Relaxed structures: Li2MgZnSb2

In Li2MgZnSb2, every Sb atom was replaced by As or Bi. Each began in the structure of Li2MgZnSb2, and the atoms and the lattice relaxed within its symmetry.

Li2MgZnSb2 (P-4m2), relaxed in HSE06 (our DFT code):
{"group": "P-4m2", "cell": {"a": 4.594, "c": 6.501}, "sites": [["Li", "1a", 0, 0, 0], ["Li", "1c", 0.5, 0.5, 0.5], ["Mg", "1b", 0.5, 0.5, 0], ["Sb", "2g", 0, 0.5, 0.2596], ["Zn", "1d", 0, 0, 0.5]]}

Li2MgZnSb2 (P-4m2), relaxed in LDA (GPAW):
{"group": "P-4m2", "cell": {"a": 4.499, "c": 6.371}, "sites": [["Li", "1a", 0, 0, 0], ["Li", "1c", 0.5, 0.5, 0.5], ["Mg", "1b", 0.5, 0.5, 0], ["Sb", "2g", 0, 0.5, 0.2623], ["Zn", "1d", 0, 0, 0.5]]}

Li2MgZnSb2 (P-4m2), relaxed in BEEF-vdW (VASP):
{"group": "P-4m2", "cell": {"a": 4.646, "c": 6.565}, "sites": [["Li", "1a", 0, 0, 0], ["Li", "1c", 0.5, 0.5, 0.5], ["Mg", "1b", 0.5, 0.5, 0], ["Sb", "2g", 0, 0.5, 0.2583], ["Zn", "1d", 0, 0, 0.5]]}

Li2MgZnSb2 (P-4m2), relaxed in LC-ωPBE (our DFT code):
{"group": "P-4m2", "cell": {"a": 4.521, "c": 6.424}, "sites": [["Li", "1a", 0, 0, 0], ["Li", "1c", 0.5, 0.5, 0.5], ["Mg", "1b", 0.5, 0.5, 0], ["Sb", "2g", 0, 0.5, 0.262], ["Zn", "1d", 0, 0, 0.5]]}

Li2MgZnSb2 (P-4m2), relaxed in BLYP (SIESTA):
{"group": "P-4m2", "cell": {"a": 4.709, "c": 6.653}, "sites": [["Li", "1a", 0, 0, 0], ["Li", "1c", 0.5, 0.5, 0.5], ["Mg", "1b", 0.5, 0.5, 0], ["Sb", "2g", 0, 0.5, 0.2572], ["Zn", "1d", 0, 0, 0.5]]}

Li2MgZnAs2 (P-4m2), relaxed in BEEF-vdW (VASP):
{"group": "P-4m2", "cell": {"a": 4.326, "c": 6.108}, "sites": [["As", "2g", 0, 0.5, 0.2564], ["Li", "1a", 0, 0, 0], ["Li", "1c", 0.5, 0.5, 0.5], ["Mg", "1b", 0.5, 0.5, 0], ["Zn", "1d", 0, 0, 0.5]]}

Li2MgZnAs2 (P-4m2), relaxed in LC-ωPBE (our DFT code):
{"group": "P-4m2", "cell": {"a": 4.218, "c": 5.978}, "sites": [["As", "2g", 0, 0.5, 0.2603], ["Li", "1a", 0, 0, 0], ["Li", "1c", 0.5, 0.5, 0.5], ["Mg", "1b", 0.5, 0.5, 0], ["Zn", "1d", 0, 0, 0.5]]}

Li2MgZnAs2 (P-4m2), relaxed in BLYP (SIESTA):
{"group": "P-4m2", "cell": {"a": 4.379, "c": 6.178}, "sites": [["As", "2g", 0, 0.5, 0.2558], ["Li", "1a", 0, 0, 0], ["Li", "1c", 0.5, 0.5, 0.5], ["Mg", "1b", 0.5, 0.5, 0], ["Zn", "1d", 0, 0, 0.5]]}

Li2MgZnBi2 (P-4m2), relaxed in PBEsol (our DFT code):
{"group": "P-4m2", "cell": {"a": 4.691, "c": 6.621}, "sites": [["Bi", "2g", 0, 0.5, 0.2613], ["Li", "1a", 0, 0, 0], ["Li", "1c", 0.5, 0.5, 0.5], ["Mg", "1b", 0.5, 0.5, 0], ["Zn", "1d", 0, 0, 0.5]]}

Li2MgZnBi2 (P-4m2), relaxed in r2SCAN (our DFT code):
{"group": "P-4m2", "cell": {"a": 4.709, "c": 6.654}, "sites": [["Bi", "2g", 0, 0.5, 0.2595], ["Li", "1a", 0, 0, 0], ["Li", "1c", 0.5, 0.5, 0.5], ["Mg", "1b", 0.5, 0.5, 0], ["Zn", "1d", 0, 0, 0.5]]}

Li2MgZnBi2 (P-4m2), relaxed in LDA (GPAW):
{"group": "P-4m2", "cell": {"a": 4.625, "c": 6.53}, "sites": [["Bi", "2g", 0, 0.5, 0.2616], ["Li", "1a", 0, 0, 0], ["Li", "1c", 0.5, 0.5, 0.5], ["Mg", "1b", 0.5, 0.5, 0], ["Zn", "1d", 0, 0, 0.5]]}

Li2MgZnBi2 (P-4m2), relaxed in BEEF-vdW (VASP):
{"group": "P-4m2", "cell": {"a": 4.799, "c": 6.758}, "sites": [["Bi", "2g", 0, 0.5, 0.2575], ["Li", "1a", 0, 0, 0], ["Li", "1c", 0.5, 0.5, 0.5], ["Mg", "1b", 0.5, 0.5, 0], ["Zn", "1d", 0, 0, 0.5]]}

Li2MgZnBi2 (P-4m2), relaxed in LC-ωPBE (our DFT code):
{"group": "P-4m2", "cell": {"a": 4.614, "c": 6.559}, "sites": [["Bi", "2g", 0, 0.5, 0.2612], ["Li", "1a", 0, 0, 0], ["Li", "1c", 0.5, 0.5, 0.5], ["Mg", "1b", 0.5, 0.5, 0], ["Zn", "1d", 0, 0, 0.5]]}

Li2MgZnBi2 (P-4m2), relaxed in BLYP (SIESTA):
{"group": "P-4m2", "cell": {"a": 4.85, "c": 6.847}, "sites": [["Bi", "2g", 0, 0.5, 0.2567], ["Li", "1a", 0, 0, 0], ["Li", "1c", 0.5, 0.5, 0.5], ["Mg", "1b", 0.5, 0.5, 0], ["Zn", "1d", 0, 0, 0.5]]}

Li2MgZnBi2 (P-4m2), held on the lattice of Li2MgZnSb2, relaxed in HSE06 (our DFT code):
{"group": "P-4m2", "cell": {"a": 4.594, "c": 6.501}, "sites": [["Bi", "2g", 0, 0.5, 0.2586], ["Li", "1a", 0, 0, 0], ["Li", "1c", 0.5, 0.5, 0.5], ["Mg", "1b", 0.5, 0.5, 0], ["Zn", "1d", 0, 0, 0.5]]}

Li2MgZnBi2 (P-4m2), held on the lattice of Li2MgZnSb2, relaxed in PBEsol (our DFT code):
{"group": "P-4m2", "cell": {"a": 4.562, "c": 6.458}, "sites": [["Bi", "2g", 0, 0.5, 0.2605], ["Li", "1a", 0, 0, 0], ["Li", "1c", 0.5, 0.5, 0.5], ["Mg", "1b", 0.5, 0.5, 0], ["Zn", "1d", 0, 0, 0.5]]}

Li2MgZnBi2 (P-4m2), held on the lattice of Li2MgZnSb2, relaxed in r2SCAN (our DFT code):
{"group": "P-4m2", "cell": {"a": 4.591, "c": 6.497}, "sites": [["Bi", "2g", 0, 0.5, 0.2591], ["Li", "1a", 0, 0, 0], ["Li", "1c", 0.5, 0.5, 0.5], ["Mg", "1b", 0.5, 0.5, 0], ["Zn", "1d", 0, 0, 0.5]]}

Li2MgZnBi2 (P-4m2), held on the lattice of Li2MgZnSb2, relaxed in LDA (GPAW):
{"group": "P-4m2", "cell": {"a": 4.499, "c": 6.371}, "sites": [["Bi", "2g", 0, 0.5, 0.2607], ["Li", "1a", 0, 0, 0], ["Li", "1c", 0.5, 0.5, 0.5], ["Mg", "1b", 0.5, 0.5, 0], ["Zn", "1d", 0, 0, 0.5]]}

Li2MgZnBi2 (P-4m2), held on the lattice of Li2MgZnSb2, relaxed in BEEF-vdW (VASP):
{"group": "P-4m2", "cell": {"a": 4.646, "c": 6.565}, "sites": [["Bi", "2g", 0, 0.5, 0.2574], ["Li", "1a", 0, 0, 0], ["Li", "1c", 0.5, 0.5, 0.5], ["Mg", "1b", 0.5, 0.5, 0], ["Zn", "1d", 0, 0, 0.5]]}

Li2MgZnBi2 (P-4m2), held on the lattice of Li2MgZnSb2, relaxed in LC-ωPBE (our DFT code):
{"group": "P-4m2", "cell": {"a": 4.521, "c": 6.424}, "sites": [["Bi", "2g", 0, 0.5, 0.2606], ["Li", "1a", 0, 0, 0], ["Li", "1c", 0.5, 0.5, 0.5], ["Mg", "1b", 0.5, 0.5, 0], ["Zn", "1d", 0, 0, 0.5]]}

Li2MgZnBi2 (P-4m2), held on the lattice of Li2MgZnSb2, relaxed in BLYP (SIESTA):
{"group": "P-4m2", "cell": {"a": 4.709, "c": 6.653}, "sites": [["Bi", "2g", 0, 0.5, 0.2568], ["Li", "1a", 0, 0, 0], ["Li", "1c", 0.5, 0.5, 0.5], ["Mg", "1b", 0.5, 0.5, 0], ["Zn", "1d", 0, 0, 0.5]]}
